Relaxed surfaces of Pd4Pt16Se11As5 (P1)

Miller indices refer to the conventional cell with roughly a = 6.6 Å, b = 9.3 Å, c = 11.1 Å, alpha = 90.1°, beta = 102.5°, gamma = 90.3°. A slab's termination, or an adsorbate's site, needn't be the most stable one. Unless it was free, the lattice is the bulk crystal's, which may come from another functional.

A (001) slab (5 As, 4 Pd, 16 Pt and 11 Se atoms), relaxed in r2SCAN with the first 12 atoms held:
36
Lattice="6.6159 0 0 -0.0743 9.3672 0 0 0 23.5674" pbc="T T F"
As 1.785 0.953 10.581
Se 4.436 2.837 10.586
As 1.77 5.587 10.576
Se 4.39 7.522 10.577
Pt 6.469 4.195 11.046
Pt 6.409 8.911 10.992
Pt 3.051 1.839 12.518
Pt 3.043 6.506 12.537
As 1.128 3.259 12.937
Se 1.08 7.931 12.896
Se 5.108 0.506 12.971
Se 5.058 5.175 12.997
Pt 4.316 2.743 7.242
Pt 4.271 7.441 7.259
Se 6.264 4.172 7.489
Se 6.236 8.847 7.502
As 2.426 1.413 7.666
As 2.394 6.09 7.667
Pt 3.136 4.275 9.039
Pd 5.394 1.103 9.097
Pt 0.919 2.691 9.063
Pd 5.358 5.782 9.097
Pt 0.886 7.356 9.06
Pt 3.08 8.976 9.058
Pd 4.114 8.093 14.449
Pt 2.005 0.305 14.474
Pt 6.391 1.951 14.457
Pd 4.135 3.396 14.463
Pt 1.962 4.988 14.468
Pt 6.363 6.631 14.489
Se 3.315 1.687 16.028
Se 3.308 6.417 16.047
Se 0.593 3.631 16.088
Se 0.574 8.307 16.135
Pt 5.302 0.331 16.199
Pt 5.275 5.055 16.213

A (10-2) slab (15 As, 12 Pd, 48 Pt and 33 Se atoms), relaxed in r2SCAN with the first 36 atoms held:
108
Lattice="9.3675 0 0 -0.139 15.294 0 0 0 27.1029" pbc="T T F"
Se 2.75 12.731 11.822
Se 7.434 12.719 11.822
Se 1.75 5.094 11.859
Se 6.472 5.122 11.856
Pt 0.339 3.1 12.05
Pt 5.019 3.095 12.04
Pt 4.212 10.739 12.019
Pt 8.917 10.733 11.991
As 1.298 9.099 12.447
As 5.97 9.112 12.447
As 3.284 1.441 12.504
Se 7.956 1.404 12.525
Pt 4.091 14.501 12.943
Pt 0.394 6.825 12.959
Pt 5.101 6.819 12.951
Pt 8.807 14.447 12.965
Pd 3.469 4.664 13.549
Pd 1.054 12.317 13.532
Pd 5.737 12.314 13.541
Pd 8.165 4.681 13.568
Pt 2.652 10.175 14.138
Pt 7.344 10.189 14.118
Pt 1.848 2.495 14.153
Pt 6.516 2.529 14.16
As 0.973 0.225 14.621
As 5.607 0.237 14.64
Se 3.657 7.927 14.601
Se 8.335 7.957 14.592
Pt 1.939 6.214 15.095
Pt 6.601 6.243 15.068
Pt 2.575 13.889 15.076
Pt 7.24 13.894 15.075
Se 8.727 11.922 15.24
Se 0.499 4.261 15.281
Se 5.169 4.27 15.254
Se 4.05 11.899 15.262
Se 2.704 8.114 7.13
Se 1.872 0.47 7.173
Se 6.611 0.54 7.161
Se 7.392 8.12 7.152
Pt 4.137 6.112 7.518
Pt 8.826 6.116 7.484
Pt 0.316 13.794 7.544
Pt 5.033 13.818 7.509
Se 7.983 12.09 7.746
As 1.146 4.486 7.839
As 5.851 4.497 7.8
As 3.426 12.119 7.88
Pt 0.514 2.177 8.329
Pt 5.228 2.18 8.333
Pt 4.061 9.836 8.286
Pt 8.782 9.821 8.312
Pd 3.58 0.043 8.922
Pd 8.265 0.06 8.937
Pd 1.043 7.693 8.903
Pd 5.73 7.687 8.922
Pt 2.61 5.501 9.528
Pt 7.301 5.523 9.509
Pt 1.87 13.11 9.507
Pt 6.536 13.15 9.525
Se 3.72 3.28 9.917
Se 8.394 3.312 9.908
As 0.871 10.874 9.918
As 5.507 10.892 9.937
Pt 2.036 1.555 10.442
Pt 6.707 1.582 10.431
Pt 2.577 9.22 10.419
Pt 7.249 9.24 10.413
Se 8.733 7.266 10.636
Se 5.143 14.889 10.634
Se 4.059 7.237 10.661
Se 0.463 14.887 10.654
Se 2.872 2.094 16.438
Se 7.566 2.093 16.434
Se 1.636 9.769 16.462
Se 6.346 9.791 16.458
Pt 4.345 0.102 16.673
Pt 9.049 0.103 16.655
Pt 0.224 7.773 16.686
Pt 4.906 7.753 16.685
As 1.26 13.747 17.141
As 5.93 13.749 17.141
As 3.209 6.081 17.187
Se 7.892 6.052 17.215
Pt 4.273 3.886 17.549
Pt 8.979 3.835 17.601
Pt 0.247 11.499 17.572
Pt 4.941 11.493 17.574
Pd 5.878 1.641 18.156
Pd 1.192 1.652 18.179
Pd 3.349 9.295 18.17
Pd 8.042 9.316 18.173
Pt 1.71 7.158 18.778
Pt 6.391 7.185 18.776
Pt 2.678 14.812 18.773
Pt 7.359 14.814 18.755
As 1.143 4.858 19.227
As 5.698 4.873 19.301
Se 3.492 12.554 19.347
Se 8.167 12.566 19.348
Pt 2.813 3.225 19.583
Pt 7.405 3.224 19.573
Pt 6.469 10.846 19.564
Pt 1.792 10.855 19.558
Se 4.228 1.207 19.931
Se 8.879 1.234 19.931
Se 0.365 8.911 19.935
Se 5.039 8.883 19.932

A (01-1) slab (10 As, 8 Pd, 32 Pt and 22 Se atoms), relaxed in r2SCAN with the first 28 atoms held:
72
Lattice="6.6159 0 0 2.4998 14.2792 0 0 0 28.1922" pbc="T T F"
Se 5.478 7.581 11.591
Pt 4.778 14.107 11.715
Pt 3.368 2.281 11.837
As 4.749 4.303 11.837
Pt 3.511 6.393 12.43
Pd 2.441 8.916 12.484
Pt 7.968 11.47 12.493
Pt 5.582 1.289 13.097
As 6.695 13.555 13.076
Pt 6.695 3.739 13.158
Se 6.005 10.268 13.339
Se 1.5 5.859 13.738
Pt 6.853 7.958 13.669
Se 2.081 2.494 13.952
Pd 1.144 0.253 14.24
Se 2.7 12.293 14.542
Se 3.343 8.944 14.762
Pt 4.58 6.852 14.874
Se 5.426 4.543 15.163
Pt 4.718 11.072 15.324
As 4.721 1.249 15.373
Pt 5.833 13.514 15.37
Pt 3.465 3.322 15.997
Pd 2.378 5.869 16.024
Pt 7.902 8.418 16.068
Pt 6.654 0.66 16.699
As 6.636 10.465 16.66
Pt 8.02 12.487 16.653
Pd 1.137 6.342 7.317
Se 6.831 4.178 7.38
Se 1.009 0.774 7.642
Se 5.59 10.705 7.934
Pt 4.721 12.995 7.988
Pt 2.138 2.914 8.301
As 4.638 7.371 8.272
Pt 3.27 5.38 8.476
Pt 3.678 9.526 8.924
Pt 5.561 0.322 9.023
Pd 2.505 12.022 9.041
As 4.122 2.311 9.497
Pt 5.519 4.334 9.521
Pt 6.614 6.818 9.57
As 6.188 13.323 9.83
Se 1.602 8.906 10.101
Pt 6.902 11.034 10.08
Se 2.008 5.588 10.463
Pd 1.112 3.335 10.745
Se 0.258 1.094 11.015
Pt 4.666 9.893 11.333
Se 3.399 11.987 11.251
As 5.95 7.187 16.893
Se 1.437 2.77 17.222
Pt 6.75 4.913 17.165
Se 4.55 13.685 17.447
Pd 3.675 11.462 17.715
Se 2.781 9.18 17.921
Pt 4.523 3.776 18.422
Se 3.255 5.874 18.394
Se 5.273 1.45 18.676
Pt 4.772 8.012 18.86
Pt 5.861 10.426 18.973
As 7.27 12.436 19.018
Pt 3.338 0.215 19.429
Pd 2.309 2.807 19.436
Pt 1.146 5.3 19.548
Pt 8.244 9.435 19.975
As 6.83 7.491 20.092
Pt 2.706 11.915 20.172
Pt 6.768 1.815 20.517
Se 5.871 4.106 20.557
Se 3.837 14.006 20.821
Se 4.031 9.914 20.86

A (101) slab (15 As, 12 Pd, 48 Pt and 33 Se atoms), relaxed in r2SCAN with the first 36 atoms held:
108
Lattice="9.3675 0 0 0.0184 14.1031 0 0 0 28.648" pbc="T T F"
Pt 2.646 13.43 12.217
Pt 7.311 13.432 12.222
As 1.316 11.376 12.287
As 5.989 11.377 12.299
Pt 4.144 1.507 12.634
Pt 8.86 1.48 12.582
Se 0.465 3.876 12.801
Se 5.135 3.904 12.808
Pd 3.435 5.637 13.046
Pd 8.131 5.62 13.065
Se 1.716 7.358 13.322
Se 6.438 7.365 13.349
Pt 2.67 9.788 13.51
Pt 7.362 9.809 13.523
As 0.904 14.031 13.799
As 5.539 14.013 13.812
Pt 4.23 11.95 13.881
Pt 8.936 11.977 13.873
Pt 1.905 4.237 14.729
As 3.197 2.145 14.82
Se 7.87 2.121 14.784
Pt 6.567 4.266 14.755
Pt 0.36 6.42 15.145
Pt 5.067 6.426 15.139
Se 4.068 8.824 15.329
Se 8.746 8.848 15.35
Pd 1.072 10.585 15.59
Pd 5.756 10.576 15.587
Se 2.768 12.326 15.848
Se 7.452 12.324 15.836
Pt 1.762 0.598 16.018
Pt 6.429 0.594 16.052
Pt 0.252 2.748 16.431
Pt 4.932 2.757 16.425
Se 3.623 4.884 16.391
Se 8.301 4.895 16.42
As 1.423 1.495 7.317
As 6.109 1.498 7.323
Pt 2.651 3.647 7.352
Pt 7.326 3.641 7.374
Se 0.573 8.099 7.625
Se 5.218 8.115 7.653
Pt 4.182 5.811 7.797
Pt 8.933 5.765 7.758
Pd 3.568 9.875 8.038
Pd 8.281 9.857 8.044
Se 1.821 11.599 8.172
Se 6.551 11.594 8.169
Pt 2.672 13.927 8.486
Pt 7.37 13.934 8.481
Pt 4.247 2.009 8.783
Pt 8.94 2.019 8.793
As 0.867 4.111 8.778
As 5.505 4.123 8.767
Pt 1.936 8.503 9.624
Pt 6.595 8.533 9.648
As 3.187 6.441 9.842
Se 7.864 6.419 9.778
Pt 5.16 10.713 10.035
Pt 0.453 10.709 10.051
Se 4.093 13.03 10.257
Se 8.767 13.056 10.271
Pd 1.047 0.697 10.546
Pd 5.718 0.692 10.545
Se 2.771 2.438 10.779
Se 7.434 2.435 10.776
Pt 1.785 4.84 10.955
Pt 6.453 4.842 10.979
Se 3.667 9.183 11.299
Se 8.341 9.19 11.314
Pt 0.295 7.036 11.351
Pt 4.976 7.048 11.352
Pt 2.572 9.129 17.29
Pt 7.251 9.133 17.3
As 1.232 7.069 17.409
As 5.923 7.061 17.419
Pt 8.781 11.35 17.668
Pt 4.083 11.359 17.691
Se 0.402 13.759 17.876
Se 5.095 13.787 17.876
Pd 3.337 1.414 18.082
Pd 8.015 1.394 18.107
Se 1.641 3.13 18.382
Se 6.348 3.134 18.419
Pt 2.66 5.495 18.6
Pt 7.349 5.503 18.634
As 0.78 9.727 18.785
As 5.441 9.719 18.79
Pt 4.143 7.687 18.992
Pt 8.83 7.706 19.01
Pt 1.87 0.098 19.791
Pt 6.528 0.08 19.832
As 3.081 12.036 19.853
Se 7.784 11.984 19.952
Pt 0.212 2.218 20.126
Pt 4.92 2.195 20.135
Se 4.073 4.541 20.508
Se 8.797 4.562 20.522
Pd 1.125 6.331 20.567
Pd 5.774 6.315 20.576
Pt 1.693 10.437 20.862
Pt 6.296 10.412 20.888
Se 2.724 8.133 21.021
Se 7.367 8.112 21.018
Pt 4.853 12.635 21.224
Pt 0.261 12.684 21.197
Se 3.554 0.706 21.516
Se 8.251 0.729 21.531
